Relaxed point defects in Ba4ZrO6 (R-3c)

Each is one defect in a periodic cell, named by the atoms that it adds and removes. Nearby atoms may have rearranged, and its site needn't be the most stable one. Unless it was free, the lattice is the bulk crystal's, which may come from another functional.

Ba in place of one O atom (Ba25O35Zr6, charge +1, atomic moments summing to 1.2 μB), loosely relaxed in r2SCAN:
66
Lattice="5.2062 9.0174 0 10.4124 0 0 0 0 -12.9262" pbc="T T T"
Zr 5.194 8.971 -12.893
O 9.479 4.615 -12.097
O 12.169 5.771 -12.021
O 9.664 7.575 -12.026
Ba 4.945 3.043 -11.895
Ba 7.065 6.287 -11.862
Ba 12.242 8.755 -11.918
O 9.331 1.36 -11.783
Ba 11.785 2.994 -11.796
O 1.716 0.239 -11.685
O 4.55 7.416 -11.636
Zr 10.439 6.023 -10.781
Ba 8.141 3.221 -10.426
O 6.107 1.597 -10.033
O 5.835 4.591 -9.931
Ba 3.717 0.052 -9.805
O 3.433 2.807 -9.77
Ba 13.736 5.784 -9.673
O 11.512 7.514 -9.693
Ba 10.396 0.084 -9.645
O 8.742 6.167 -9.474
O 11.173 4.596 -9.444
Zr 5.211 2.999 -8.682
Ba 9.583 3.776 -7.661
O 14.564 7.678 -7.678
Ba 7.24 0.432 -7.62
O 7.087 3.122 -7.591
Ba 6.696 5.984 -7.631
Ba 10.537 6.715 -7.562
O 6.901 8.844 -7.625
O 4.656 1.344 -7.406
O 4.347 4.398 -7.374
Ba 2.196 2.62 -7.285
Zr 5.276 8.794 -6.311
O 11.372 4.687 -5.757
O 8.708 5.626 -5.669
Ba 5.406 2.971 -5.403
Ba 13.729 6.097 -5.365
O 11.048 7.671 -5.35
O 8.701 0.086 -5.175
O 5.943 7.277 -5.191
Ba 8.58 8.847 -5.237
O 0.937 1.316 -5.13
Ba 8.972 2.705 -4.772
Zr 10.364 5.938 -4.369
O 4.24 1.543 -3.381
O 4.597 4.545 -3.402
O 6.966 2.665 -3.252
Ba 1.949 3.219 -3.266
Ba 7.095 5.697 -3.159
Ba 11.845 8.899 -3.15
O 12.127 6.066 -3.133
O 9.291 7.316 -3.091
Ba 5.226 8.833 -3.137
O 9.71 4.387 -3.021
Zr 5.19 2.941 -2.136
O 11.062 1.515 -1.293
O 6.261 7.539 -1.185
O 13.883 8.704 -1.249
Ba 3.298 0.212 -1.075
Ba 8.533 2.717 -1.069
Ba 3.755 5.958 -1.057
Ba 10.457 6.009 -1.107
O 3.402 3.167 -0.999
O 6.23 4.348 -0.855
O 5.823 1.38 -0.823

Ba in place of one O atom (Ba25O35Zr6, charge -1, atomic moments summing to 0.4 μB), loosely relaxed in r2SCAN:
66
Lattice="5.2062 9.0174 0 10.4124 0 0 0 0 -12.9262" pbc="T T T"
Zr 0.013 0.011 -12.915
O 9.451 4.701 -12.187
O 9.753 7.671 -11.965
Ba 4.982 2.991 -11.899
O 12.192 5.789 -11.933
Ba 7.072 6.35 -11.897
O 9.36 1.406 -11.815
Ba 12.278 8.803 -11.825
O 1.741 0.208 -11.691
Ba 11.769 2.985 -11.735
O 4.555 7.396 -11.674
Zr 10.423 6.035 -10.742
Ba 8.204 3.397 -10.406
O 6.037 1.532 -9.997
O 5.855 4.551 -9.92
O 3.433 2.867 -9.793
Ba 10.318 0.028 -9.675
Ba 3.381 5.766 -9.693
Ba 8.832 8.985 -9.699
O 8.637 6.248 -9.611
O 10.904 4.368 -9.54
O 11.491 7.32 -9.507
Zr 5.224 2.926 -8.677
Ba 9.5 2.57 -7.836
O 14.599 7.493 -7.675
O 6.945 8.684 -7.657
Ba 6.954 0.043 -7.609
Ba 6.75 5.898 -7.638
O 6.993 2.994 -7.53
Ba 10.366 5.905 -7.495
Ba 2.176 2.731 -7.39
O 4.52 1.396 -7.343
O 4.312 4.365 -7.345
Zr 5.266 8.74 -6.394
O 11.095 7.63 -5.495
O 8.695 0.287 -5.412
O 0.945 1.39 -5.382
Ba 5.409 2.987 -5.412
O 11.524 4.672 -5.396
O 8.71 5.78 -5.417
Ba 8.589 8.766 -5.369
Ba 13.751 6.141 -5.345
O 5.925 7.297 -5.154
Ba 9.092 3.011 -4.791
Zr 10.461 6.09 -4.251
O 4.198 1.654 -3.468
O 4.552 4.607 -3.426
O 6.944 2.878 -3.321
Ba 6.72 0.041 -3.22
Ba 1.901 3.248 -3.171
Ba 5.198 8.99 -3.202
Ba 7.118 5.812 -3.135
O 12.228 6.316 -3.043
O 9.411 7.505 -3.028
O 9.786 4.558 -2.874
Zr 5.195 3.037 -2.165
O 11.176 1.539 -1.244
O 6.275 7.606 -1.237
O 13.891 8.753 -1.238
Ba 3.327 0.272 -1.091
Ba 8.563 2.762 -1.11
Ba 3.776 6.035 -1.054
O 3.429 3.22 -0.993
Ba 10.551 6.172 -1.033
O 5.85 1.413 -0.923
O 6.173 4.407 -0.856

Ba in place of one O atom (Ba25O35Zr6, charge -3, atomic moments summing to 1.4 μB), loosely relaxed in r2SCAN:
66
Lattice="5.2062 9.0174 0 10.4124 0 0 0 0 -12.9262" pbc="T T T"
Zr 15.606 9.007 -12.909
O 9.447 4.691 -12.183
O 9.745 7.64 -11.975
Ba 4.953 2.997 -11.914
O 12.194 5.75 -11.909
Ba 7.068 6.346 -11.894
O 9.336 1.386 -11.788
Ba 12.258 8.808 -11.832
O 1.722 0.19 -11.683
Ba 11.746 2.964 -11.716
O 4.525 7.373 -11.654
Zr 10.409 6.028 -10.739
Ba 8.196 3.365 -10.394
O 6.014 1.53 -10.048
O 5.857 4.567 -9.978
O 3.411 2.885 -9.801
Ba 3.376 5.767 -9.69
Ba 8.817 8.999 -9.7
Ba 15.525 9.006 -9.662
O 8.627 6.261 -9.603
O 10.869 4.376 -9.534
O 11.484 7.318 -9.517
Zr 5.219 2.943 -8.698
Ba 9.537 2.584 -7.819
O 14.529 7.491 -7.68
Ba 6.923 0.054 -7.623
O 7.008 3.008 -7.629
Ba 6.742 5.913 -7.627
O 6.913 8.672 -7.646
Ba 10.342 5.936 -7.48
O 4.538 1.42 -7.389
O 4.365 4.4 -7.412
Ba 2.194 2.733 -7.308
Zr 5.203 8.743 -6.393
O 8.649 0.375 -5.474
O 11.134 7.629 -5.483
O 0.858 1.397 -5.432
Ba 5.461 3.002 -5.419
O 11.461 4.662 -5.413
O 8.698 5.848 -5.385
Ba 13.766 6.03 -5.36
Ba 8.558 8.811 -5.297
O 5.856 7.255 -5.199
Ba 9.083 3.035 -4.782
Zr 10.486 6.1 -4.239
O 4.397 1.628 -3.428
O 4.633 4.635 -3.39
O 7.006 2.912 -3.278
Ba 1.937 3.144 -3.253
Ba 6.733 0.048 -3.22
Ba 15.563 8.957 -3.214
Ba 7.128 5.876 -3.123
O 12.278 6.308 -3.059
O 9.518 7.506 -2.982
O 9.8 4.58 -2.864
Zr 5.255 3.044 -2.165
Ba 3.286 0.296 -1.171
O 11.123 1.53 -1.199
O 6.226 7.576 -1.2
O 13.861 8.73 -1.195
Ba 8.595 2.773 -1.095
Ba 3.778 6.01 -1.069
O 3.439 3.211 -1.031
Ba 10.6 6.146 -1.029
O 5.904 1.432 -0.881
O 6.212 4.424 -0.81

Ba in place of one Zr atom (Ba25O36Zr5, charge -2), loosely relaxed in r2SCAN:
66
Lattice="5.2062 9.0174 0 10.4124 0 0 0 0 -12.9262" pbc="T T T"
O 9.364 4.644 -12.073
O 12.117 5.784 -12.075
O 9.751 7.599 -12.072
Ba 11.868 3.036 -11.878
Ba 7.116 6.233 -11.882
Ba 12.243 8.767 -11.882
Ba 5.211 3.007 -11.769
O 2.052 0.468 -11.42
O 8.978 1.531 -11.407
O 4.59 6.998 -11.417
Zr 10.413 6.01 -10.83
O 6.111 1.555 -9.76
O 3.496 2.948 -9.76
O 6.01 4.512 -9.757
Ba 5.21 9.012 -9.748
Ba 3.79 0.002 -9.639
Ba 8.523 3.278 -9.635
O 11.064 4.403 -9.576
Ba 13.72 5.74 -9.63
O 8.694 6.251 -9.576
O 11.48 7.381 -9.578
Zr 5.206 3.004 -8.544
O 9.747 1.589 -7.709
O 14.574 7.641 -7.706
O 6.919 8.799 -7.705
Ba 7.099 0.238 -7.559
Ba 1.863 2.757 -7.555
Ba 6.656 6.021 -7.556
Ba 10.415 6.01 -7.606
O 4.454 1.433 -7.267
O 6.944 3.137 -7.266
O 4.222 4.439 -7.266
Zr -0.001 0 -6.463
O 11.394 4.575 -5.66
O 8.673 5.88 -5.658
O 11.166 7.581 -5.66
Ba 8.965 2.996 -5.377
Ba 13.754 6.259 -5.367
Ba 8.519 8.782 -5.364
Ba 5.201 3.002 -5.321
O 8.7 0.218 -5.22
O 1.043 1.374 -5.218
O 5.872 7.425 -5.221
Zr 10.413 6.012 -4.381
O 4.556 4.612 -3.35
O 4.142 1.635 -3.346
O 6.926 2.768 -3.35
Ba 1.901 3.276 -3.297
Ba 7.09 5.748 -3.287
Ba 11.829 9.014 -3.289
O 9.604 4.505 -3.167
O 12.121 6.064 -3.165
O 9.51 7.462 -3.168
Ba 5.208 9.012 -3.179
Zr 5.207 3.006 -2.095
O 11.024 2.019 -1.511
O 6.647 7.487 -1.51
O 13.565 8.544 -1.509
Ba 10.41 6.015 -1.157
Ba 3.374 0.251 -1.041
Ba 8.5 2.788 -1.039
Ba 3.748 5.978 -1.049
O 5.871 1.419 -0.852
O 3.502 3.228 -0.85
O 6.254 4.376 -0.854
Ba 10.41 -0.001 0

Ba in place of one Zr atom (Ba25O36Zr5, charge -1, atomic moments summing to 0.9 μB), loosely relaxed in r2SCAN:
66
Lattice="5.2062 9.0174 0 10.4124 0 0 0 0 -12.9262" pbc="T T T"
O 9.365 4.637 -12.059
O 12.121 5.792 -12.058
O 9.746 7.602 -12.055
Ba 11.88 3.055 -11.86
Ba 7.119 6.212 -11.856
Ba 12.23 8.766 -11.861
Ba 5.208 3.003 -11.787
O 2.019 0.428 -11.42
O 9.043 1.535 -11.42
O 4.563 7.057 -11.411
Zr 10.413 6.01 -10.811
O 6.14 1.564 -9.785
O 3.494 2.925 -9.785
O 5.997 4.529 -9.784
Ba -0.001 0 -9.71
Ba 8.523 3.283 -9.619
O 11.071 4.405 -9.566
Ba 13.714 5.731 -9.616
O 8.689 6.239 -9.568
O 11.472 7.387 -9.568
Ba 9.008 9.016 -9.624
Zr 5.207 3.004 -8.565
O 9.742 1.593 -7.703
O 14.573 7.636 -7.702
O 6.921 8.799 -7.704
Ba 7.095 0.238 -7.552
Ba 1.869 2.759 -7.553
Ba 10.411 6.012 -7.59
Ba 6.654 6.012 -7.544
O 4.469 1.43 -7.291
O 6.944 3.15 -7.293
O 4.214 4.43 -7.289
Zr 5.206 9.016 -6.462
O 11.402 4.585 -5.637
O 8.676 5.867 -5.634
O 11.151 7.585 -5.634
Ba 8.962 3.003 -5.379
Ba 13.751 6.255 -5.374
Ba 8.522 8.779 -5.374
Ba 5.209 3.006 -5.338
O 8.696 0.217 -5.222
O 1.045 1.381 -5.225
O 5.876 7.423 -5.221
Zr 10.411 6.011 -4.36
O 4.147 1.63 -3.357
O 6.928 2.777 -3.357
O 4.547 4.611 -3.359
Ba 6.612 0.001 -3.301
Ba 1.903 3.284 -3.309
Ba 7.097 5.731 -3.306
Ba 0.001 0.001 -3.216
O 9.621 4.487 -3.141
O 12.125 6.09 -3.142
O 9.479 7.454 -3.142
Zr 5.205 3.007 -2.113
O 11.055 1.96 -1.513
O 6.576 7.482 -1.506
O 13.601 8.587 -1.507
Ba 3.389 0.25 -1.063
Ba 8.5 2.807 -1.071
Ba 3.738 5.96 -1.063
Ba 10.409 6.015 -1.139
O 5.874 1.415 -0.868
O 3.497 3.223 -0.867
O 6.253 4.381 -0.866
Ba -0.001 -0.001 0.001

Zr in place of one O atom (Ba24O35Zr7, charge +2, atomic moments summing to 1.3 μB), loosely relaxed in r2SCAN:
66
Lattice="5.2062 9.0174 0 10.4124 0 0 0 0 -12.9262" pbc="T T T"
O 9.499 4.712 -12.164
O 9.757 7.703 -12.012
Ba 4.87 2.98 -11.889
Ba 6.986 6.359 -11.922
Ba 12.303 8.85 -11.89
O 9.346 1.431 -11.811
Ba 11.72 3.017 -11.777
O 12.157 5.712 -11.829
O 1.733 0.259 -11.715
O 4.53 7.476 -11.648
Zr 10.328 6.196 -10.88
Ba 8.055 3.4 -10.571
O 6.032 1.546 -9.971
O 5.79 4.567 -9.912
Ba 3.659 0.035 -9.66
Ba 10.39 0.168 -9.695
O 3.367 2.848 -9.703
Ba 3.42 5.855 -9.708
O 8.684 6.169 -9.628
O 11.452 7.235 -9.49
O 10.561 3.503 -9.189
Zr 5.141 2.958 -8.664
Zr 9.133 2.902 -7.931
O 14.625 7.648 -7.749
O 6.899 8.918 -7.706
Ba 6.997 0.026 -7.565
O 7.13 3.07 -7.556
Ba 6.703 5.967 -7.591
Ba 10.397 5.868 -7.545
O 4.584 1.414 -7.323
O 4.374 4.382 -7.293
Ba 2.087 2.682 -7.241
Zr 5.234 8.886 -6.399
O 11.085 7.553 -5.578
O 11.529 4.588 -5.479
O 8.744 5.686 -5.479
Ba 5.509 2.975 -5.392
Ba 13.808 6.155 -5.36
Ba 8.592 8.753 -5.35
O 5.958 7.339 -5.268
O 8.703 0.146 -5.234
O 1.057 1.297 -5.118
Ba 9.214 2.877 -4.803
Zr 10.487 6.023 -4.314
O 4.289 1.634 -3.47
O 4.661 4.603 -3.417
O 7.037 2.804 -3.279
Ba 1.985 3.22 -3.205
Ba 7.18 5.751 -3.185
Ba 5.209 8.853 -3.212
Ba 11.901 9.004 -3.231
O 12.258 6.25 -3.107
O 9.447 7.433 -3.062
O 9.835 4.486 -2.904
Zr 5.257 3.005 -2.147
O 11.094 1.546 -1.329
O 6.252 7.583 -1.223
O 13.881 8.764 -1.243
Ba 3.324 0.267 -1.147
Ba 8.589 2.804 -1.129
Ba 3.814 6.003 -1.092
Ba 10.62 6.118 -1.115
O 3.443 3.217 -1.031
O 5.849 1.402 -0.865
O 6.223 4.365 -0.787
Zr 10.408 0.029 -0.026

Zr in place of one O atom (Ba24O35Zr7, charge +4), loosely relaxed in r2SCAN:
66
Lattice="5.2062 9.0174 0 10.4124 0 0 0 0 -12.9262" pbc="T T T"
O 9.526 4.696 -12.088
Ba 7.03 6.35 -11.95
Ba 4.978 2.979 -11.883
Ba 11.788 3.033 -11.918
O 12.164 5.756 -11.865
O 9.761 7.741 -11.932
Ba 12.335 8.851 -11.929
O 1.745 0.269 -11.769
O 9.367 1.414 -11.801
O 4.581 7.48 -11.73
Zr 10.359 6.208 -10.861
Ba 8.234 3.332 -10.35
O 6.105 1.493 -9.966
O 5.916 4.523 -9.892
Ba 0.055 0.087 -9.777
Ba 3.486 5.803 -9.801
Ba 3.655 0.043 -9.682
O 3.449 2.868 -9.704
O 8.732 6.079 -9.583
O 11.518 7.03 -9.392
O 10.386 3.094 -8.825
Zr 5.25 2.917 -8.681
O 4.306 7.437 -7.827
O 6.921 8.851 -7.669
O 7.313 2.959 -7.555
Ba 6.77 5.87 -7.634
Ba 12.115 8.89 -7.627
Ba 10.353 5.681 -7.494
O 4.625 1.376 -7.357
Zr 9.262 2.401 -7.412
Ba 2.254 2.736 -7.31
O 4.517 4.326 -7.278
Zr 5.186 8.644 -6.516
O 10.641 1.711 -6.071
O 11.011 7.56 -5.612
O 8.625 0.058 -5.44
Ba 5.508 2.893 -5.384
O 11.558 4.625 -5.389
O 8.715 5.734 -5.403
Ba 8.64 8.696 -5.389
Ba 13.809 6.097 -5.319
O 6.017 7.507 -5.11
Ba 8.989 3.243 -4.647
Zr 10.512 6.111 -4.27
O 4.138 1.7 -3.484
O 4.641 4.611 -3.44
Ba 10.307 0.151 -3.296
Ba 6.667 0.035 -3.219
O 6.977 2.772 -3.222
Ba 1.974 3.375 -3.1
Ba 7.091 5.903 -3.123
O 12.247 6.301 -3.074
O 9.48 7.509 -3.057
O 9.812 4.56 -2.815
Zr 5.212 3.054 -2.139
O 6.221 7.702 -1.371
O 11.099 1.654 -1.33
O 13.904 8.85 -1.326
Ba 3.325 0.309 -1.169
Ba 3.81 6.073 -1.097
Ba 10.587 6.196 -1.07
Ba 8.533 2.863 -1.022
O 3.429 3.283 -0.964
O 5.826 1.418 -0.891
O 6.2 4.428 -0.82
Zr 10.433 0.059 -0.09

Zr in place of one O atom (Ba24O35Zr7, charge +6), relaxed in r2SCAN:
66
Lattice="5.2062 9.0174 0 10.4124 0 0 0 0 -12.9262" pbc="T T T"
O 9.478 4.775 -12.063
O 9.734 7.782 -12.085
Ba 11.823 3.091 -12.014
Ba 5.033 2.962 -11.881
O 12.171 5.786 -11.919
Ba 12.35 8.891 -11.916
O 9.383 1.517 -11.796
Ba 7.024 6.381 -11.828
O 1.717 0.381 -11.695
O 4.567 7.636 -11.555
Zr 10.376 6.326 -10.957
Ba 8.292 3.448 -10.161
O 6.197 1.677 -9.869
O 5.9 4.64 -9.914
Ba 3.497 5.976 -9.835
Ba 3.739 0.118 -9.714
Ba 10.43 0.419 -9.703
O 3.402 2.95 -9.725
O 11.571 7.52 -9.697
O 8.89 6.335 -9.512
Zr 5.142 3.109 -8.693
O 10.314 3.751 -8.534
O 14.516 7.757 -7.852
Ba 6.825 6.061 -7.707
Ba 10.9 6.197 -7.724
O 1.639 0.03 -7.572
Ba 7.073 0.397 -7.648
O 7.407 3.207 -7.495
O 4.676 1.493 -7.352
Ba 2.119 2.652 -7.354
O 4.384 4.456 -7.311
Zr 9.307 3.592 -6.87
O 9.895 1.701 -6.507
Zr 5.113 8.674 -6.449
O 8.756 5.355 -5.893
O 11.1 4.162 -5.579
O 11.044 7.433 -5.578
Ba 5.55 3.052 -5.414
O 6.122 7.303 -5.364
Ba 8.756 8.736 -5.436
Ba 13.799 6.075 -5.283
O 14.06 8.732 -4.928
Zr 10.348 5.837 -4.4
Ba 9.28 2.239 -3.973
O 4.151 1.641 -3.536
O 4.586 4.576 -3.396
O 6.981 2.718 -3.285
O 9.284 7.274 -3.282
Ba 7.156 5.548 -3.186
O 12.07 5.991 -3.24
Ba 11.907 8.823 -3.21
Ba 2.037 3.313 -3.109
Ba 5.569 8.514 -3.146
O 9.62 4.482 -2.921
Zr 5.206 2.92 -2.161
O 11.042 1.548 -1.495
O 13.98 8.694 -1.343
Ba 10.488 6.122 -1.178
Ba 3.325 0.259 -1.105
O 6.289 7.537 -1.061
O 3.426 3.146 -0.96
Ba 3.833 5.973 -1
O 5.844 1.361 -0.923
Ba 8.438 2.899 -0.86
O 6.167 4.345 -0.848
Zr 10.407 0.069 -0.036

Zr in place of one O atom (Ba24O35Zr7, charge -2, atomic moments summing to 0.9 μB), loosely relaxed in r2SCAN:
66
Lattice="5.2062 9.0174 0 10.4124 0 0 0 0 -12.9262" pbc="T T T"
O 9.435 4.643 -12.166
O 9.743 7.552 -11.972
O 9.385 1.382 -11.851
Ba 4.833 2.99 -11.905
Ba 7.016 6.313 -11.889
Ba 11.691 2.974 -11.774
O 12.15 5.631 -11.785
Ba 12.245 8.765 -11.83
O 1.752 0.214 -11.739
O 4.503 7.45 -11.652
Ba 7.943 3.179 -10.687
Zr 10.3 6 -10.711
O 5.918 1.511 -9.997
O 5.752 4.558 -9.933
Ba 10.43 0.132 -9.697
O 3.327 2.878 -9.672
Ba 8.875 9.002 -9.666
Ba 13.76 5.821 -9.627
O 8.579 6.287 -9.593
O 11.409 7.312 -9.539
O 10.562 4.105 -9.419
Zr 5.126 2.971 -8.66
Zr 9.189 3.137 -8.2
O 14.658 7.7 -7.773
O 6.96 8.899 -7.681
Ba 7.059 0.102 -7.604
O 7.207 3.064 -7.623
Ba 6.728 5.993 -7.599
Ba 10.396 6.022 -7.416
O 4.623 1.456 -7.304
O 4.459 4.425 -7.299
Ba 2.004 2.809 -7.231
Zr 5.269 8.937 -6.423
Ba 5.525 3.002 -5.405
Ba 13.782 6.217 -5.398
O 11.15 7.635 -5.419
O 8.724 0.199 -5.298
O 11.558 4.633 -5.328
O 8.747 5.826 -5.332
O 5.959 7.372 -5.29
Ba 8.581 8.755 -5.284
O 1.061 1.372 -5.179
Ba 9.231 2.961 -5.006
Zr 10.517 6.053 -4.209
O 4.32 1.654 -3.493
O 4.654 4.603 -3.44
O 7.032 2.839 -3.298
Ba 6.733 0.001 -3.205
Ba 1.96 3.181 -3.203
Ba 7.175 5.809 -3.156
Ba 5.22 8.924 -3.233
O 12.302 6.277 -3.009
O 9.834 4.482 -2.872
O 9.521 7.45 -2.915
Zr 5.257 3.012 -2.168
O 11.102 1.548 -1.28
Ba 3.309 0.24 -1.168
Ba 8.591 2.762 -1.17
O 6.228 7.534 -1.217
O 13.869 8.738 -1.228
O 3.423 3.228 -1.053
Ba 3.813 5.997 -1.104
Ba 10.629 6.071 -1.006
O 5.834 1.408 -0.887
O 6.18 4.39 -0.83
Zr 5.192 8.992 -0.035

Zr in place of one O atom (Ba24O35Zr7, charge -4), loosely relaxed in r2SCAN:
66
Lattice="5.2062 9.0174 0 10.4124 0 0 0 0 -12.9262" pbc="T T T"
O 9.398 4.645 -12.16
O 9.74 7.584 -11.973
O 9.36 1.348 -11.857
Ba 4.836 3.042 -11.921
Ba 7.045 6.297 -11.905
O 12.15 5.603 -11.772
Ba 12.228 8.778 -11.84
O 1.743 0.181 -11.726
O 4.503 7.39 -11.731
Ba 11.661 2.948 -11.616
Zr 10.302 6 -10.677
Ba 7.993 3.16 -10.604
O 5.883 1.516 -10.077
O 5.784 4.567 -9.937
Ba 3.622 0.004 -9.686
Ba 10.382 0.005 -9.668
O 3.317 2.923 -9.707
Ba 3.381 5.83 -9.662
O 8.557 6.364 -9.596
O 11.457 7.297 -9.536
O 10.514 4.224 -9.388
Zr 5.135 2.964 -8.677
Zr 9.193 3.064 -8.131
O 7.16 2.955 -7.727
O 14.573 7.657 -7.679
O 6.939 8.844 -7.664
Ba 7.011 0.052 -7.601
Ba 6.754 5.997 -7.609
O 4.414 4.445 -7.353
Ba 10.396 5.969 -7.412
O 4.598 1.444 -7.345
Ba 1.961 2.743 -7.269
Zr 5.234 8.934 -6.403
Ba 5.484 3.002 -5.437
O 11.582 4.68 -5.354
Ba 13.823 6.181 -5.38
O 11.182 7.664 -5.407
O 8.76 5.935 -5.326
O 5.967 7.367 -5.252
Ba 8.606 8.765 -5.326
O 8.729 0.22 -5.235
O 1.105 1.347 -5.165
Ba 9.238 2.949 -4.954
Zr 10.53 6.089 -4.208
O 4.311 1.646 -3.483
O 4.654 4.62 -3.452
O 7.034 2.857 -3.325
Ba 6.751 0.018 -3.194
Ba 1.957 3.194 -3.224
Ba 7.178 5.804 -3.179
Ba 5.247 8.939 -3.223
O 12.31 6.287 -3.001
O 9.847 4.513 -2.883
O 9.523 7.489 -2.902
Zr 5.265 3.023 -2.196
O 13.889 8.749 -1.256
O 11.143 1.54 -1.249
Ba 8.601 2.772 -1.16
O 6.27 7.548 -1.243
Ba 3.337 0.259 -1.123
O 3.444 3.237 -1.09
Ba 3.811 6.006 -1.125
Ba 10.627 6.064 -0.978
O 5.859 1.434 -0.897
O 6.192 4.41 -0.871
Zr 5.204 8.987 -0.029

Zr in place of one O atom (Ba24O35Zr7, charge +3, atomic moments summing to 0.5 μB), loosely relaxed in r2SCAN:
66
Lattice="5.2062 9.0174 0 10.4124 0 0 0 0 -12.9262" pbc="T T T"
O 9.545 4.696 -12.108
Ba 6.993 6.347 -11.956
Ba 4.915 2.982 -11.902
Ba 11.775 3.045 -11.929
O 9.755 7.741 -11.943
Ba 12.32 8.875 -11.903
O 1.742 0.298 -11.778
O 9.374 1.461 -11.832
O 12.163 5.756 -11.816
O 4.568 7.498 -11.69
Zr 10.318 6.195 -10.861
Ba 8.132 3.366 -10.393
O 5.932 1.473 -9.998
O 5.783 4.54 -9.931
Ba 3.441 5.867 -9.759
Ba 3.577 0.031 -9.724
Ba 10.425 0.206 -9.732
O 3.295 2.861 -9.741
O 8.651 6.076 -9.634
O 11.438 6.978 -9.35
O 10.251 3.16 -8.751
Zr 5.081 2.92 -8.704
O 7.102 3.051 -7.737
Ba 6.657 5.904 -7.672
O 14.678 7.57 -7.745
O 6.976 8.76 -7.696
Ba 11.995 8.882 -7.727
Zr 8.947 2.296 -7.518
Ba 10.211 5.61 -7.48
O 4.549 1.401 -7.34
O 4.379 4.326 -7.287
Ba 2.067 2.702 -7.241
Zr 5.357 8.789 -6.476
O 8.728 0.845 -5.977
O 11.16 7.571 -5.595
Ba 5.624 2.93 -5.428
O 11.533 4.593 -5.392
Ba 13.817 6.05 -5.434
O 8.768 5.765 -5.344
Ba 8.646 8.767 -5.341
O 1.048 1.267 -5.195
O 5.832 7.315 -5.171
Ba 9.352 3.039 -4.553
Zr 10.56 6.124 -4.259
O 4.325 1.669 -3.487
O 4.685 4.581 -3.457
Ba 6.656 0.068 -3.162
O 7.082 2.823 -3.244
Ba 2.066 3.239 -3.209
Ba 7.181 5.824 -3.175
Ba 15.499 8.92 -3.24
O 12.342 6.356 -3.105
O 9.546 7.555 -3.038
O 9.891 4.658 -2.758
Zr 5.285 3.047 -2.164
O 11.094 1.572 -1.401
O 6.224 7.645 -1.325
Ba 3.323 0.3 -1.167
O 13.856 8.807 -1.241
Ba 3.831 6.033 -1.118
Ba 10.696 6.241 -1.065
Ba 8.601 2.899 -1.047
O 3.454 3.251 -1.024
O 5.859 1.403 -0.885
O 6.232 4.405 -0.802
Zr 10.41 0.052 -0.051

Zr in place of one O atom (Ba24O35Zr7, charge +1, atomic moments summing to 0.7 μB), loosely relaxed in r2SCAN:
66
Lattice="5.2062 9.0174 0 10.4124 0 0 0 0 -12.9262" pbc="T T T"
O 9.522 4.712 -12.165
O 9.775 7.714 -12.021
O 9.357 1.441 -11.856
Ba 4.869 2.998 -11.883
Ba 6.986 6.356 -11.904
Ba 12.316 8.87 -11.872
Ba 11.723 3.027 -11.766
O 12.172 5.726 -11.838
O 1.747 0.274 -11.72
O 4.542 7.483 -11.636
Zr 10.335 6.204 -10.887
Ba 8.047 3.391 -10.565
O 5.953 1.535 -9.989
O 5.781 4.57 -9.895
Ba 3.625 0.03 -9.653
Ba 10.385 0.225 -9.68
O 3.35 2.874 -9.704
Ba 3.431 5.877 -9.699
O 8.681 6.192 -9.652
O 11.458 7.211 -9.485
O 10.582 3.416 -9.215
Zr 5.122 2.954 -8.655
Zr 9.11 2.784 -7.996
O 14.619 7.656 -7.749
O 6.92 8.87 -7.681
Ba 6.976 0.015 -7.603
Ba 6.714 5.958 -7.589
O 7.099 2.999 -7.539
Ba 10.362 5.788 -7.544
O 4.55 1.415 -7.32
O 4.375 4.398 -7.287
Ba 2.044 2.696 -7.237
Zr 5.234 8.881 -6.399
O 11.097 7.558 -5.574
O 8.744 5.749 -5.455
Ba 5.489 2.974 -5.393
O 11.558 4.608 -5.443
Ba 13.807 6.172 -5.357
Ba 8.587 8.746 -5.361
O 5.968 7.325 -5.252
O 8.713 0.121 -5.221
O 1.074 1.288 -5.1
Ba 9.216 2.9 -4.885
Zr 10.495 6.037 -4.313
O 4.288 1.635 -3.457
O 4.654 4.611 -3.412
O 7.026 2.817 -3.292
Ba 1.975 3.214 -3.205
Ba 7.185 5.752 -3.192
Ba 5.214 8.862 -3.208
Ba 11.912 9.013 -3.233
O 12.269 6.273 -3.087
O 9.456 7.446 -3.042
O 9.842 4.493 -2.913
Zr 5.258 3.013 -2.146
O 11.12 1.542 -1.328
Ba 8.603 2.801 -1.15
O 6.264 7.578 -1.218
O 13.887 8.76 -1.239
Ba 3.334 0.27 -1.145
Ba 3.812 6.013 -1.087
Ba 10.624 6.122 -1.117
O 3.443 3.226 -1.029
O 5.858 1.414 -0.861
O 6.225 4.374 -0.795
Zr 10.423 0.032 -0.016
